Relaxed structures from a DFT study of an adlayer of NH on Si-terminated C49-TiSi2(021) (axes a < c < b)

They can include metastable forms and reference structures, such as a clean host or a free molecule. Learned potentials proposed many of the starting structures, and made any amorphous part.

A slab (HNSi60Ti30), relaxed in rev-vdW-DF2 with the first 50 atoms held:
92
Lattice="11.7086 0 0 -1.6479 11.592 0 0 0 25" pbc="T T F"
Si 1.822 2.099 6
Si 10.859 4.418 6
Si 8.188 6.736 6
Si 5.517 9.055 6
Si 2.845 11.373 6
Si 8.806 2.053 6.371
Si 6.135 4.371 6.371
Si 3.464 6.689 6.371
Si 0.793 9.008 6.371
Si 9.83 11.326 6.371
Ti 7.108 0.096 7.026
Ti 4.437 2.414 7.026
Ti 1.766 4.732 7.026
Ti -0.906 7.051 7.026
Ti 8.132 9.369 7.026
Ti 11.299 2.226 7.299
Ti 8.627 4.544 7.299
Ti 5.956 6.863 7.299
Ti 3.285 9.181 7.299
Ti 0.614 11.499 7.299
Si 9.6 0.269 7.954
Si 6.929 2.587 7.954
Si 4.258 4.906 7.954
Si 1.586 7.224 7.954
Si -1.085 9.543 7.954
Si 4.876 0.222 8.325
Si 2.205 2.541 8.325
Si -0.466 4.859 8.325
Si 8.571 7.177 8.325
Si 5.9 9.496 8.325
Si 0.732 0.844 9.162
Si 9.77 3.162 9.162
Si 7.098 5.481 9.162
Si 4.427 7.799 9.162
Si 1.756 10.117 9.162
Si 7.717 0.797 9.533
Si 5.045 3.115 9.533
Si 2.374 5.434 9.533
Si -0.297 7.752 9.533
Si 8.74 10.07 9.533
Ti 3.347 1.158 10.188
Ti 0.676 3.477 10.188
Ti 9.713 5.795 10.188
Ti 7.042 8.114 10.188
Ti 4.371 10.432 10.188
Ti 10.209 0.97 10.46
Ti 7.538 3.289 10.46
Ti 4.866 5.607 10.46
Ti 2.195 7.926 10.46
Ti -0.476 10.244 10.46
Si 5.847 1.334 11.139
Si 3.176 3.659 11.134
Si 0.498 5.977 11.139
Si 9.538 8.293 11.14
Si 6.868 10.61 11.14
Si 1.153 1.329 11.524
Si 10.177 3.637 11.507
Si 7.515 5.949 11.51
Si 4.832 8.277 11.51
Si 2.169 10.588 11.507
Si 8.731 1.915 12.342
Si 6.048 4.248 12.324
Si 3.354 6.586 12.324
Si 0.667 8.914 12.342
Si 9.759 11.244 12.348
Si 7.578 8.732 12.741
Si 3.946 1.838 12.813
Si 1.264 4.166 12.813
Si 10.28 6.472 12.816
Si 4.961 11.089 12.816
Ti 11.25 2.216 13.34
Ti 8.587 4.479 13.329
Ti 5.888 6.784 13.314
Ti 3.226 9.133 13.329
Ti 0.61 11.45 13.34
Ti 6.489 2.034 13.624
Ti 3.806 4.386 13.611
Ti 1.1 6.712 13.624
Ti 10.038 9.052 13.667
Ti 7.549 11.214 13.665
Si 8.441 7.037 14.332
Si 5.779 9.348 14.332
Si 4.806 0.129 14.357
Si 2.164 2.494 14.375
Si -0.549 4.777 14.358
Si 6.236 4.452 14.639
Si 3.53 6.801 14.639
Si 0.045 0.052 14.742
Si 8.939 2.087 14.659
Si 0.809 9.145 14.659
N 8.966 10.333 15.029
H 8.689 10.016 15.96

A slab (HNSi60Ti30), relaxed in rev-vdW-DF2 with the first 50 atoms held:
92
Lattice="11.7086 0 0 -1.6479 11.592 0 0 0 25" pbc="T T F"
Si 1.822 2.099 6
Si 10.859 4.418 6
Si 8.188 6.736 6
Si 5.517 9.055 6
Si 2.845 11.373 6
Si 8.806 2.053 6.371
Si 6.135 4.371 6.371
Si 3.464 6.689 6.371
Si 0.793 9.008 6.371
Si 9.83 11.326 6.371
Ti 7.108 0.096 7.026
Ti 4.437 2.414 7.026
Ti 1.766 4.732 7.026
Ti -0.906 7.051 7.026
Ti 8.132 9.369 7.026
Ti 11.299 2.226 7.299
Ti 8.627 4.544 7.299
Ti 5.956 6.863 7.299
Ti 3.285 9.181 7.299
Ti 0.614 11.499 7.299
Si 9.6 0.269 7.954
Si 6.929 2.587 7.954
Si 4.258 4.906 7.954
Si 1.586 7.224 7.954
Si -1.085 9.543 7.954
Si 4.876 0.222 8.325
Si 2.205 2.541 8.325
Si -0.466 4.859 8.325
Si 8.571 7.177 8.325
Si 5.9 9.496 8.325
Si 0.732 0.844 9.162
Si 9.77 3.162 9.162
Si 7.098 5.481 9.162
Si 4.427 7.799 9.162
Si 1.756 10.117 9.162
Si 7.717 0.797 9.533
Si 5.045 3.115 9.533
Si 2.374 5.434 9.533
Si -0.297 7.752 9.533
Si 8.74 10.07 9.533
Ti 3.347 1.158 10.188
Ti 0.676 3.477 10.188
Ti 9.713 5.795 10.188
Ti 7.042 8.114 10.188
Ti 4.371 10.432 10.188
Ti 10.209 0.97 10.46
Ti 7.538 3.289 10.46
Ti 4.866 5.607 10.46
Ti 2.195 7.926 10.46
Ti -0.476 10.244 10.46
Si 5.85 1.334 11.13
Si 3.183 3.667 11.141
Si 0.498 5.979 11.13
Si 9.534 8.289 11.138
Si 6.865 10.606 11.138
Si 1.112 1.281 11.487
Si 10.182 3.642 11.508
Si 7.51 5.957 11.512
Si 4.841 8.273 11.512
Si 2.173 10.593 11.508
Si 8.709 1.946 12.319
Si 6.032 4.274 12.346
Si 3.383 6.574 12.346
Si 0.7 8.896 12.319
Si 9.72 11.2 12.331
Si 3.936 1.812 12.758
Si 1.241 4.151 12.758
Si 10.293 6.457 12.81
Si 7.615 8.774 12.822
Si 4.944 11.1 12.81
Ti 11.232 2.174 13.331
Ti 8.587 4.489 13.32
Ti 5.9 6.798 13.338
Ti 3.235 9.133 13.32
Ti 0.572 11.427 13.33
Ti 6.466 2.047 13.608
Ti 1.117 6.689 13.608
Ti 10.156 8.997 13.614
Ti 7.478 11.321 13.614
Ti 3.745 4.315 13.783
Si 2.001 2.305 14.301
Si 4.784 0.136 14.364
Si -0.539 4.756 14.365
Si 8.497 7.07 14.37
Si 5.803 9.407 14.37
Si 8.882 2.151 14.636
Si 0.88 9.096 14.636
Si 9.904 11.411 14.648
Si 6.244 4.468 14.661
Si 3.544 6.81 14.661
N 2.928 3.371 15.289
H 2.966 3.403 16.307

A slab (H3N3Si60Ti30), relaxed in rev-vdW-DF2 with the first 50 atoms held:
96
Lattice="11.7086 0 0 -1.6479 11.592 0 0 0 25" pbc="T T F"
Si 1.822 2.099 6
Si 10.859 4.418 6
Si 8.188 6.736 6
Si 5.517 9.055 6
Si 2.845 11.373 6
Si 8.806 2.053 6.371
Si 6.135 4.371 6.371
Si 3.464 6.689 6.371
Si 0.793 9.008 6.371
Si 9.83 11.326 6.371
Ti 7.108 0.096 7.026
Ti 4.437 2.414 7.026
Ti 1.766 4.732 7.026
Ti -0.906 7.051 7.026
Ti 8.132 9.369 7.026
Ti 11.299 2.226 7.299
Ti 8.627 4.544 7.299
Ti 5.956 6.863 7.299
Ti 3.285 9.181 7.299
Ti 0.614 11.499 7.299
Si 9.6 0.269 7.954
Si 6.929 2.587 7.954
Si 4.258 4.906 7.954
Si 1.586 7.224 7.954
Si -1.085 9.543 7.954
Si 4.876 0.222 8.325
Si 2.205 2.541 8.325
Si -0.466 4.859 8.325
Si 8.571 7.177 8.325
Si 5.9 9.496 8.325
Si 0.732 0.844 9.162
Si 9.77 3.162 9.162
Si 7.098 5.481 9.162
Si 4.427 7.799 9.162
Si 1.756 10.117 9.162
Si 7.717 0.797 9.533
Si 5.045 3.115 9.533
Si 2.374 5.434 9.533
Si -0.297 7.752 9.533
Si 8.74 10.07 9.533
Ti 3.347 1.158 10.188
Ti 0.676 3.477 10.188
Ti 9.713 5.795 10.188
Ti 7.042 8.114 10.188
Ti 4.371 10.432 10.188
Ti 10.209 0.97 10.46
Ti 7.538 3.289 10.46
Ti 4.866 5.607 10.46
Ti 2.195 7.926 10.46
Ti -0.476 10.244 10.46
Si 5.849 1.338 11.141
Si 3.173 3.661 11.141
Si 0.501 5.974 11.143
Si 9.539 8.293 11.131
Si 6.867 10.61 11.143
Si 1.13 1.322 11.509
Si 10.171 3.61 11.492
Si 7.511 5.956 11.513
Si 4.814 8.26 11.492
Si 2.173 10.579 11.509
Si 6.059 4.284 12.339
Si 0.688 8.912 12.337
Si 9.75 11.209 12.337
Si 8.699 1.904 12.361
Si 3.332 6.562 12.361
Si 3.909 1.805 12.747
Si 10.261 6.436 12.743
Si 7.599 8.746 12.743
Si 1.264 4.173 12.819
Si 4.977 11.112 12.819
Ti 11.248 2.21 13.328
Ti 8.614 4.459 13.312
Ti 5.873 6.838 13.312
Ti 3.276 9.129 13.328
Ti 0.589 11.471 13.312
Ti 6.379 2.115 13.677
Ti 3.867 4.295 13.676
Ti 0.999 6.762 13.692
Ti 10.122 8.965 13.705
Ti 7.578 11.214 13.692
Si 4.813 0.123 14.341
Si 2.116 2.464 14.341
Si -0.578 4.747 14.326
Si 8.445 7.032 14.307
Si 5.804 9.37 14.326
Si 0.09 0.017 14.713
Si 8.891 2.121 14.677
Si 6.43 4.711 14.732
Si 3.519 6.782 14.677
Si 1.027 9.365 14.713
N 5.29 3.397 15.027
N -0.114 8.071 15.048
N 9.03 10.297 15.048
H 5.011 3.077 15.957
H -0.351 7.751 15.99
H 8.747 10.017 15.989

A slab (H3N3Si60Ti30), relaxed in rev-vdW-DF2 with the first 50 atoms held:
96
Lattice="11.7086 0 0 -1.6479 11.592 0 0 0 25" pbc="T T F"
Si 1.822 2.099 6
Si 10.859 4.418 6
Si 8.188 6.736 6
Si 5.517 9.055 6
Si 2.845 11.373 6
Si 8.806 2.053 6.371
Si 6.135 4.371 6.371
Si 3.464 6.689 6.371
Si 0.793 9.008 6.371
Si 9.83 11.326 6.371
Ti 7.108 0.096 7.026
Ti 4.437 2.414 7.026
Ti 1.766 4.732 7.026
Ti -0.906 7.051 7.026
Ti 8.132 9.369 7.026
Ti 11.299 2.226 7.299
Ti 8.627 4.544 7.299
Ti 5.956 6.863 7.299
Ti 3.285 9.181 7.299
Ti 0.614 11.499 7.299
Si 9.6 0.269 7.954
Si 6.929 2.587 7.954
Si 4.258 4.906 7.954
Si 1.586 7.224 7.954
Si -1.085 9.543 7.954
Si 4.876 0.222 8.325
Si 2.205 2.541 8.325
Si -0.466 4.859 8.325
Si 8.571 7.177 8.325
Si 5.9 9.496 8.325
Si 0.732 0.844 9.162
Si 9.77 3.162 9.162
Si 7.098 5.481 9.162
Si 4.427 7.799 9.162
Si 1.756 10.117 9.162
Si 7.717 0.797 9.533
Si 5.045 3.115 9.533
Si 2.374 5.434 9.533
Si -0.297 7.752 9.533
Si 8.74 10.07 9.533
Ti 3.347 1.158 10.188
Ti 0.676 3.477 10.188
Ti 9.713 5.795 10.188
Ti 7.042 8.114 10.188
Ti 4.371 10.432 10.188
Ti 10.209 0.97 10.46
Ti 7.538 3.289 10.46
Ti 4.866 5.607 10.46
Ti 2.195 7.926 10.46
Ti -0.476 10.244 10.46
Si 5.842 1.346 11.144
Si 3.166 3.655 11.139
Si 0.502 5.967 11.139
Si 9.548 8.292 11.144
Si 6.871 10.614 11.139
Si 1.127 1.301 11.499
Si 10.167 3.618 11.499
Si 7.502 5.953 11.51
Si 4.83 8.264 11.501
Si 2.167 10.584 11.51
Si 8.662 1.944 12.342
Si 6.01 4.296 12.343
Si 3.361 6.57 12.342
Si 0.736 8.873 12.343
Si 9.743 11.168 12.342
Si 3.878 1.81 12.751
Si 1.214 4.097 12.758
Si 10.283 6.413 12.751
Si 7.666 8.804 12.825
Si 4.966 11.148 12.825
Ti 11.226 2.142 13.304
Ti 8.587 4.479 13.312
Ti 5.94 6.873 13.334
Ti 3.297 9.167 13.334
Ti 0.555 11.45 13.312
Ti 7.515 11.357 13.629
Ti 6.324 2.153 13.691
Ti 3.721 4.341 13.714
Ti 1.103 6.613 13.714
Ti 10.279 8.883 13.691
Si 4.783 0.147 14.347
Si 2.042 2.375 14.305
Si -0.607 4.675 14.305
Si 8.51 7.075 14.346
Si 5.878 9.47 14.373
Si 8.824 2.191 14.658
Si 6.338 4.759 14.722
Si 3.735 7.002 14.713
Si 1.148 9.263 14.722
Si 9.964 11.363 14.658
N 5.203 3.46 15.053
N 2.611 5.705 15.067
N 0.022 7.957 15.053
H 4.979 3.125 15.993
H 2.359 5.427 16.018
H -0.279 7.689 15.992

A slab (H3N3Si60Ti30), relaxed in rev-vdW-DF2 with the first 50 atoms held:
96
Lattice="11.7086 0 0 -1.6479 11.592 0 0 0 25" pbc="T T F"
Si 1.822 2.099 6
Si 10.859 4.418 6
Si 8.188 6.736 6
Si 5.517 9.055 6
Si 2.845 11.373 6
Si 8.806 2.053 6.371
Si 6.135 4.371 6.371
Si 3.464 6.689 6.371
Si 0.793 9.008 6.371
Si 9.83 11.326 6.371
Ti 7.108 0.096 7.026
Ti 4.437 2.414 7.026
Ti 1.766 4.732 7.026
Ti -0.906 7.051 7.026
Ti 8.132 9.369 7.026
Ti 11.299 2.226 7.299
Ti 8.627 4.544 7.299
Ti 5.956 6.863 7.299
Ti 3.285 9.181 7.299
Ti 0.614 11.499 7.299
Si 9.6 0.269 7.954
Si 6.929 2.587 7.954
Si 4.258 4.906 7.954
Si 1.586 7.224 7.954
Si -1.085 9.543 7.954
Si 4.876 0.222 8.325
Si 2.205 2.541 8.325
Si -0.466 4.859 8.325
Si 8.571 7.177 8.325
Si 5.9 9.496 8.325
Si 0.732 0.844 9.162
Si 9.77 3.162 9.162
Si 7.098 5.481 9.162
Si 4.427 7.799 9.162
Si 1.756 10.117 9.162
Si 7.717 0.797 9.533
Si 5.045 3.115 9.533
Si 2.374 5.434 9.533
Si -0.297 7.752 9.533
Si 8.74 10.07 9.533
Ti 3.347 1.158 10.188
Ti 0.676 3.477 10.188
Ti 9.713 5.795 10.188
Ti 7.042 8.114 10.188
Ti 4.371 10.432 10.188
Ti 10.209 0.97 10.46
Ti 7.538 3.289 10.46
Ti 4.866 5.607 10.46
Ti 2.195 7.926 10.46
Ti -0.476 10.244 10.46
Si 5.837 1.335 11.143
Si 3.172 3.648 11.143
Si 0.513 5.973 11.13
Si 9.547 8.303 11.139
Si 6.864 10.622 11.13
Si 1.143 1.296 11.499
Si 10.183 3.643 11.511
Si 7.466 5.905 11.476
Si 4.845 8.276 11.511
Si 2.145 10.587 11.499
Si 8.724 1.97 12.336
Si 3.394 6.596 12.336
Si 6.006 4.223 12.363
Si 0.687 8.881 12.358
Si 9.719 11.203 12.357
Si 1.224 4.108 12.742
Si 4.918 11.064 12.741
Si 3.923 1.822 12.831
Si 10.317 6.461 12.752
Si 7.615 8.805 12.753
Ti 11.274 2.156 13.299
Ti 8.573 4.518 13.324
Ti 5.937 6.805 13.324
Ti 3.219 9.147 13.299
Ti 0.554 11.431 13.328
Ti 6.522 1.958 13.674
Ti 3.692 4.414 13.674
Ti 1.2 6.59 13.661
Ti 7.379 11.389 13.661
Ti 10.125 8.968 13.789
Si 4.768 0.081 14.333
Si 2.08 2.413 14.333
Si -0.568 4.772 14.342
Si 8.387 6.965 14.288
Si 5.826 9.385 14.341
Si 9.089 2.383 14.732
Si 6.199 4.445 14.682
Si 3.752 7.015 14.732
Si 0.935 9.063 14.672
Si 9.865 11.474 14.672
N 7.943 1.075 15.023
N 2.617 5.697 15.023
N 9.305 8.022 15.293
H 7.677 0.745 15.953
H 2.328 5.387 15.953
H 9.336 8.049 16.31

A slab (H3N3Si60Ti30), relaxed in rev-vdW-DF2 with the first 50 atoms held:
96
Lattice="11.7086 0 0 -1.6479 11.592 0 0 0 25" pbc="T T F"
Si 1.822 2.099 6
Si 10.859 4.418 6
Si 8.188 6.736 6
Si 5.517 9.055 6
Si 2.845 11.373 6
Si 8.806 2.053 6.371
Si 6.135 4.371 6.371
Si 3.464 6.689 6.371
Si 0.793 9.008 6.371
Si 9.83 11.326 6.371
Ti 7.108 0.096 7.026
Ti 4.437 2.414 7.026
Ti 1.766 4.732 7.026
Ti -0.906 7.051 7.026
Ti 8.132 9.369 7.026
Ti 11.299 2.226 7.299
Ti 8.627 4.544 7.299
Ti 5.956 6.863 7.299
Ti 3.285 9.181 7.299
Ti 0.614 11.499 7.299
Si 9.6 0.269 7.954
Si 6.929 2.587 7.954
Si 4.258 4.906 7.954
Si 1.586 7.224 7.954
Si -1.085 9.543 7.954
Si 4.876 0.222 8.325
Si 2.205 2.541 8.325
Si -0.466 4.859 8.325
Si 8.571 7.177 8.325
Si 5.9 9.496 8.325
Si 0.732 0.844 9.162
Si 9.77 3.162 9.162
Si 7.098 5.481 9.162
Si 4.427 7.799 9.162
Si 1.756 10.117 9.162
Si 7.717 0.797 9.533
Si 5.045 3.115 9.533
Si 2.374 5.434 9.533
Si -0.297 7.752 9.533
Si 8.74 10.07 9.533
Ti 3.347 1.158 10.188
Ti 0.676 3.477 10.188
Ti 9.713 5.795 10.188
Ti 7.042 8.114 10.188
Ti 4.371 10.432 10.188
Ti 10.209 0.97 10.46
Ti 7.538 3.289 10.46
Ti 4.866 5.607 10.46
Ti 2.195 7.926 10.46
Ti -0.476 10.244 10.46
Si 5.848 1.342 11.142
Si 3.169 3.663 11.136
Si 0.5 5.978 11.135
Si 9.544 8.282 11.119
Si 6.873 10.609 11.149
Si 1.11 1.317 11.482
Si 10.185 3.602 11.508
Si 7.51 5.969 11.519
Si 4.807 8.274 11.506
Si 2.188 10.581 11.493
Si 8.693 1.914 12.346
Si 6.051 4.299 12.339
Si 3.334 6.582 12.363
Si 0.732 8.941 12.386
Si 9.782 11.172 12.405
Si 3.897 1.817 12.742
Si 10.256 6.392 12.722
Si 1.242 4.152 12.803
Si 7.638 8.778 12.798
Si 4.977 11.113 12.826
Ti 0.589 11.511 13.232
Ti 8.597 4.45 13.308
Ti 5.873 6.859 13.325
Ti 11.275 2.143 13.357
Ti 3.24 9.174 13.401
Ti 10.215 8.834 13.611
Ti 6.365 2.13 13.673
Ti 3.849 4.304 13.669
Ti 0.998 6.707 13.66
Ti 7.528 11.304 13.654
Si 4.821 0.122 14.329
Si 2.073 2.477 14.319
Si -0.589 4.718 14.33
Si 8.465 7.044 14.323
Si 5.853 9.394 14.354
Si 8.851 2.157 14.659
Si 6.403 4.725 14.731
Si 3.499 6.783 14.68
Si 10.093 11.321 14.767
Si 1.069 9.428 14.893
N 5.267 3.406 15.019
N -0.054 8.08 15.002
N 0.122 10.94 15.312
H 4.991 3.088 15.949
H -0.394 7.735 15.905
H 2.197 0.015 15.967

A slab (H5N5Si60Ti30), relaxed in rev-vdW-DF2 with the first 50 atoms held:
100
Lattice="11.7086 0 0 -1.6479 11.592 0 0 0 25" pbc="T T F"
Si 1.822 2.099 6
Si 10.859 4.418 6
Si 8.188 6.736 6
Si 5.517 9.055 6
Si 2.845 11.373 6
Si 8.806 2.053 6.371
Si 6.135 4.371 6.371
Si 3.464 6.689 6.371
Si 0.793 9.008 6.371
Si 9.83 11.326 6.371
Ti 7.108 0.096 7.026
Ti 4.437 2.414 7.026
Ti 1.766 4.732 7.026
Ti -0.906 7.051 7.026
Ti 8.132 9.369 7.026
Ti 11.299 2.226 7.299
Ti 8.627 4.544 7.299
Ti 5.956 6.863 7.299
Ti 3.285 9.181 7.299
Ti 0.614 11.499 7.299
Si 9.6 0.269 7.954
Si 6.929 2.587 7.954
Si 4.258 4.906 7.954
Si 1.586 7.224 7.954
Si -1.085 9.543 7.954
Si 4.876 0.222 8.325
Si 2.205 2.541 8.325
Si -0.466 4.859 8.325
Si 8.571 7.177 8.325
Si 5.9 9.496 8.325
Si 0.732 0.844 9.162
Si 9.77 3.162 9.162
Si 7.098 5.481 9.162
Si 4.427 7.799 9.162
Si 1.756 10.117 9.162
Si 7.717 0.797 9.533
Si 5.045 3.115 9.533
Si 2.374 5.434 9.533
Si -0.297 7.752 9.533
Si 8.74 10.07 9.533
Ti 3.347 1.158 10.188
Ti 0.676 3.477 10.188
Ti 9.713 5.795 10.188
Ti 7.042 8.114 10.188
Ti 4.371 10.432 10.188
Ti 10.209 0.97 10.46
Ti 7.538 3.289 10.46
Ti 4.866 5.607 10.46
Ti 2.195 7.926 10.46
Ti -0.476 10.244 10.46
Si 5.853 1.336 11.138
Si 3.177 3.666 11.145
Si 0.498 5.988 11.144
Si 9.533 8.296 11.136
Si 6.872 10.605 11.144
Si 1.11 1.315 11.473
Si 10.187 3.595 11.509
Si 7.498 5.948 11.509
Si 4.794 8.255 11.503
Si 2.167 10.562 11.48
Si 8.726 1.899 12.348
Si 6.066 4.24 12.34
Si 3.316 6.561 12.373
Si 0.669 8.953 12.397
Si 9.751 11.22 12.406
Si 10.249 6.438 12.747
Si 3.934 1.815 12.754
Si 1.27 4.193 12.817
Si 7.567 8.742 12.753
Si 4.941 11.048 12.755
Ti 0.617 11.525 13.195
Ti 8.614 4.48 13.303
Ti 5.86 6.814 13.306
Ti 11.346 2.174 13.384
Ti 3.196 9.154 13.378
Ti 6.471 2 13.723
Ti 3.912 4.286 13.704
Ti 0.986 6.768 13.683
Ti 10.072 8.955 13.696
Ti 7.436 11.259 13.722
Si 4.814 0.07 14.283
Si 2.118 2.508 14.323
Si 8.428 7.043 14.314
Si 5.763 9.316 14.316
Si -0.557 4.794 14.351
Si 9.107 2.337 14.711
Si 6.49 4.655 14.716
Si 3.501 6.772 14.691
Si 0.163 0.092 14.871
Si 1.037 9.498 14.878
N -0.105 8.18 15.025
N 9.067 10.383 15.039
N 7.978 1.047 15.072
N 5.369 3.343 15.052
N 0.171 11.047 15.363
H 2.37 0.098 15.943
H -0.398 7.824 15.94
H 7.722 0.772 16.022
H 5.072 3.074 15.992
H 8.803 10.025 15.963

A slab (H5N5Si60Ti30), relaxed in rev-vdW-DF2 with the first 50 atoms held:
100
Lattice="11.7086 0 0 -1.6479 11.592 0 0 0 25" pbc="T T F"
Si 1.822 2.099 6
Si 10.859 4.418 6
Si 8.188 6.736 6
Si 5.517 9.055 6
Si 2.845 11.373 6
Si 8.806 2.053 6.371
Si 6.135 4.371 6.371
Si 3.464 6.689 6.371
Si 0.793 9.008 6.371
Si 9.83 11.326 6.371
Ti 7.108 0.096 7.026
Ti 4.437 2.414 7.026
Ti 1.766 4.732 7.026
Ti -0.906 7.051 7.026
Ti 8.132 9.369 7.026
Ti 11.299 2.226 7.299
Ti 8.627 4.544 7.299
Ti 5.956 6.863 7.299
Ti 3.285 9.181 7.299
Ti 0.614 11.499 7.299
Si 9.6 0.269 7.954
Si 6.929 2.587 7.954
Si 4.258 4.906 7.954
Si 1.586 7.224 7.954
Si -1.085 9.543 7.954
Si 4.876 0.222 8.325
Si 2.205 2.541 8.325
Si -0.466 4.859 8.325
Si 8.571 7.177 8.325
Si 5.9 9.496 8.325
Si 0.732 0.844 9.162
Si 9.77 3.162 9.162
Si 7.098 5.481 9.162
Si 4.427 7.799 9.162
Si 1.756 10.117 9.162
Si 7.717 0.797 9.533
Si 5.045 3.115 9.533
Si 2.374 5.434 9.533
Si -0.297 7.752 9.533
Si 8.74 10.07 9.533
Ti 3.347 1.158 10.188
Ti 0.676 3.477 10.188
Ti 9.713 5.795 10.188
Ti 7.042 8.114 10.188
Ti 4.371 10.432 10.188
Ti 10.209 0.97 10.46
Ti 7.538 3.289 10.46
Ti 4.866 5.607 10.46
Ti 2.195 7.926 10.46
Ti -0.476 10.244 10.46
Si 5.852 1.334 11.144
Si 3.18 3.663 11.137
Si 9.541 8.295 11.13
Si 6.874 10.6 11.145
Si 0.502 5.994 11.156
Si 1.118 1.322 11.47
Si 10.153 3.555 11.478
Si 7.51 5.96 11.511
Si 4.786 8.264 11.502
Si 2.178 10.558 11.482
Si 6.054 4.283 12.328
Si 8.701 1.866 12.368
Si 3.288 6.584 12.388
Si 0.702 8.94 12.419
Si 9.785 11.207 12.388
Si 3.916 1.819 12.744
Si 10.228 6.431 12.714
Si 7.582 8.721 12.746
Si 1.249 4.163 12.772
Si 4.986 11.09 12.819
Ti 0.62 11.524 13.176
Ti 8.601 4.438 13.294
Ti 5.852 6.835 13.289
Ti 11.305 2.126 13.36
Ti 3.219 9.167 13.4
Ti 6.387 2.127 13.687
Ti 3.878 4.305 13.684
Ti 10.097 8.941 13.692
Ti 7.569 11.184 13.68
Ti 0.906 6.72 13.854
Si 4.851 0.108 14.319
Si 2.081 2.504 14.315
Si 11.018 4.572 14.276
Si 8.427 7.015 14.33
Si 5.82 9.339 14.34
Si 8.899 2.087 14.685
Si 6.436 4.726 14.713
Si 3.504 6.771 14.7
Si 0.203 0.1 14.879
Si 1.078 9.55 14.876
N 5.303 3.406 15.028
N 9.13 10.36 15.022
N -0.117 8.288 15.056
N 0.164 5.6 15.342
N 0.218 11.092 15.361
H 2.417 0.165 15.915
H 8.834 10.01 15.939
H 5.03 3.102 15.965
H -0.435 8.017 15.992
H -0.219 5.888 16.245

A slab (H5N5Si60Ti30), relaxed in rev-vdW-DF2 with the first 50 atoms held:
100
Lattice="11.7086 0 0 -1.6479 11.592 0 0 0 25" pbc="T T F"
Si 1.822 2.099 6
Si 10.859 4.418 6
Si 8.188 6.736 6
Si 5.517 9.055 6
Si 2.845 11.373 6
Si 8.806 2.053 6.371
Si 6.135 4.371 6.371
Si 3.464 6.689 6.371
Si 0.793 9.008 6.371
Si 9.83 11.326 6.371
Ti 7.108 0.096 7.026
Ti 4.437 2.414 7.026
Ti 1.766 4.732 7.026
Ti -0.906 7.051 7.026
Ti 8.132 9.369 7.026
Ti 11.299 2.226 7.299
Ti 8.627 4.544 7.299
Ti 5.956 6.863 7.299
Ti 3.285 9.181 7.299
Ti 0.614 11.499 7.299
Si 9.6 0.269 7.954
Si 6.929 2.587 7.954
Si 4.258 4.906 7.954
Si 1.586 7.224 7.954
Si -1.085 9.543 7.954
Si 4.876 0.222 8.325
Si 2.205 2.541 8.325
Si -0.466 4.859 8.325
Si 8.571 7.177 8.325
Si 5.9 9.496 8.325
Si 0.732 0.844 9.162
Si 9.77 3.162 9.162
Si 7.098 5.481 9.162
Si 4.427 7.799 9.162
Si 1.756 10.117 9.162
Si 7.717 0.797 9.533
Si 5.045 3.115 9.533
Si 2.374 5.434 9.533
Si -0.297 7.752 9.533
Si 8.74 10.07 9.533
Ti 3.347 1.158 10.188
Ti 0.676 3.477 10.188
Ti 9.713 5.795 10.188
Ti 7.042 8.114 10.188
Ti 4.371 10.432 10.188
Ti 10.209 0.97 10.46
Ti 7.538 3.289 10.46
Ti 4.866 5.607 10.46
Ti 2.195 7.926 10.46
Ti -0.476 10.244 10.46
Si 5.84 1.357 11.143
Si 3.167 3.661 11.134
Si 0.508 5.972 11.139
Si 9.552 8.279 11.125
Si 6.876 10.618 11.147
Si 1.109 1.306 11.481
Si 10.157 3.609 11.52
Si 7.511 5.938 11.484
Si 4.797 8.282 11.488
Si 2.184 10.558 11.495
Si 8.659 1.936 12.356
Si 6.01 4.331 12.395
Si 3.378 6.598 12.412
Si 0.756 8.889 12.397
Si 9.787 11.154 12.405
Si 1.185 4.087 12.744
Si 10.276 6.368 12.732
Si 3.877 1.809 12.752
Si 7.664 8.799 12.818
Si 4.965 11.152 12.807
Ti 5.961 6.903 13.204
Ti 0.595 11.483 13.223
Ti 11.243 2.108 13.349
Ti 8.524 4.511 13.378
Ti 3.3 9.181 13.45
Ti 10.255 8.818 13.624
Ti 6.325 2.145 13.679
Ti 3.703 4.329 13.689
Ti 1.069 6.582 13.701
Ti 7.541 11.337 13.654
Si 4.815 0.14 14.344
Si 2.029 2.43 14.293
Si -0.613 4.651 14.319
Si 8.524 7.032 14.301
Si 5.846 9.494 14.339
Si 8.812 2.175 14.673
Si -1.59 11.315 14.766
Si 6.367 4.874 14.873
Si 3.851 7.033 14.867
Si 1.091 9.393 14.87
N 5.23 3.549 15.018
N 2.689 5.735 15.038
N 0.004 8.027 15.017
N 0.146 10.901 15.316
N 5.509 6.419 15.374
H 4.938 3.194 15.933
H -0.351 7.715 15.927
H 2.423 5.383 15.963
H 6.051 7.059 15.966
H 0.579 11.556 15.98
